Relaxed structures: Im-3m Mo(110) on P63/mmc Os(10-10)

7 cells of Mo(110) on 4 of Os(10-10), with [1-13] along [1-21-3]; the film is strained by −1.0% and −3.1% in the plane and +1.5% along its normal. The learned potential PET-MAD placed the film on the substrate, for up to three pairs of terminations. DFT then relaxed up to 6 Å on each side of the interface, with the rest of the substrate held and the rest of the film rigid, and the same atoms of each slab alone.

The interface (Mo42Os40), relaxed in r2SCAN+rVV10:
82
Lattice="2.7285 4.3148 0 -8.1854 4.3148 0 0 0 38.4" pbc="T T F"
Os -5.453 3.238 7.519
Os -2.724 3.238 7.519
Os 0.004 3.238 7.519
Os -5.453 7.552 7.519
Os -1.361 1.079 8.181
Os -6.818 5.394 8.181
Os -4.09 5.394 8.181
Os -1.361 5.394 8.181
Os -4.091 3.235 9.741
Os -1.363 3.235 9.741
Os 1.366 3.235 9.741
Os -4.091 7.55 9.741
Os 0.001 1.079 10.526
Os -5.456 5.394 10.526
Os -2.728 5.394 10.526
Os 0.001 5.394 10.526
Os -5.457 3.236 12.129
Os -2.728 3.236 12.129
Os 0 3.236 12.129
Os -5.457 7.551 12.129
Os -1.364 1.079 12.899
Os -6.817 5.387 12.897
Os -4.093 5.394 12.908
Os -1.368 5.401 12.897
Os -4.085 3.246 14.52
Os -1.369 3.243 14.492
Os 1.369 3.232 14.492
Os -4.1 7.544 14.523
Os -0.003 1.077 15.224
Os 0.004 5.399 15.221
Os -5.469 5.386 15.273
Os -2.717 5.406 15.272
Os 0.001 3.24 16.773
Os -5.455 3.241 16.861
Os -2.725 3.258 16.878
Os -5.466 7.533 16.881
Os -1.366 1.085 17.559
Os -6.882 5.342 17.578
Os -4.091 5.404 17.597
Os -1.301 5.441 17.575
Mo -0.002 3.267 19.453
Mo -4.307 3.79 19.593
Mo -3.884 7.055 19.582
Mo -2.37 2.041 19.733
Mo 2.361 4.489 19.742
Mo -2.038 5.029 19.841
Mo -6.155 5.825 19.835
Mo -0.19 1.746 21.959
Mo -2.149 3.549 21.981
Mo -6.412 4.195 21.972
Mo 0.183 4.791 21.959
Mo -4.098 5.426 21.998
Mo -1.781 6.656 21.973
Mo -6.043 7.301 21.982
Mo -2.341 2.037 24.221
Mo -0.003 3.27 24.229
Mo -4.289 3.879 24.239
Mo 2.334 4.502 24.221
Mo -1.955 5.119 24.226
Mo -6.239 5.734 24.227
Mo -3.903 6.975 24.24
Mo -0.198 1.729 26.483
Mo -2.147 3.578 26.483
Mo -6.435 4.195 26.483
Mo 0.192 4.811 26.483
Mo -4.096 5.428 26.483
Mo -1.757 6.66 26.483
Mo -6.045 7.277 26.483
Mo -2.342 2.035 28.738
Mo -0.004 3.267 28.738
Mo -4.291 3.884 28.738
Mo 2.335 4.5 28.738
Mo -1.952 5.117 28.738
Mo -6.24 5.733 28.738
Mo -3.901 6.966 28.738
Mo -0.201 1.727 30.923
Mo -2.15 3.576 30.923
Mo -6.437 4.193 30.923
Mo 0.189 4.809 30.923
Mo -4.098 5.425 30.923
Mo -1.76 6.658 30.923
Mo -6.047 7.274 30.923

The strained slab of Im-3m Mo(110) alone (Mo42), relaxed in r2SCAN+rVV10:
42
Lattice="2.7285 4.3148 0 -8.1854 4.3148 0 0 0 25.6" pbc="T T F"
Mo -0.396 0.208 7.22
Mo -2.345 2.058 7.22
Mo -0.006 3.29 7.22
Mo -4.293 3.907 7.22
Mo -1.955 5.139 7.22
Mo -6.243 5.756 7.22
Mo -3.904 6.989 7.22
Mo -0.201 1.751 9.396
Mo -4.488 2.367 9.396
Mo -2.15 3.6 9.396
Mo -6.437 4.216 9.396
Mo 0.189 4.832 9.396
Mo -4.099 5.449 9.396
Mo -6.048 7.298 9.396
Mo -0.395 0.21 11.664
Mo -2.344 2.059 11.664
Mo -0.005 3.292 11.664
Mo -4.293 3.908 11.664
Mo -1.954 5.141 11.664
Mo -6.242 5.758 11.664
Mo -3.903 6.99 11.664
Mo -0.2 1.751 13.923
Mo -4.488 2.368 13.923
Mo -2.149 3.6 13.923
Mo -6.437 4.217 13.923
Mo 0.19 4.833 13.923
Mo -4.098 5.45 13.923
Mo -6.047 7.299 13.923
Mo -2.344 2.057 16.178
Mo -0.006 3.289 16.178
Mo -4.293 3.906 16.178
Mo 2.333 4.522 16.178
Mo -1.954 5.139 16.178
Mo -6.242 5.755 16.178
Mo -3.903 6.988 16.178
Mo -0.203 1.749 18.363
Mo -2.151 3.598 18.363
Mo -6.439 4.215 18.363
Mo 0.187 4.831 18.363
Mo -4.1 5.447 18.363
Mo -1.762 6.68 18.363
Mo -6.049 7.297 18.363
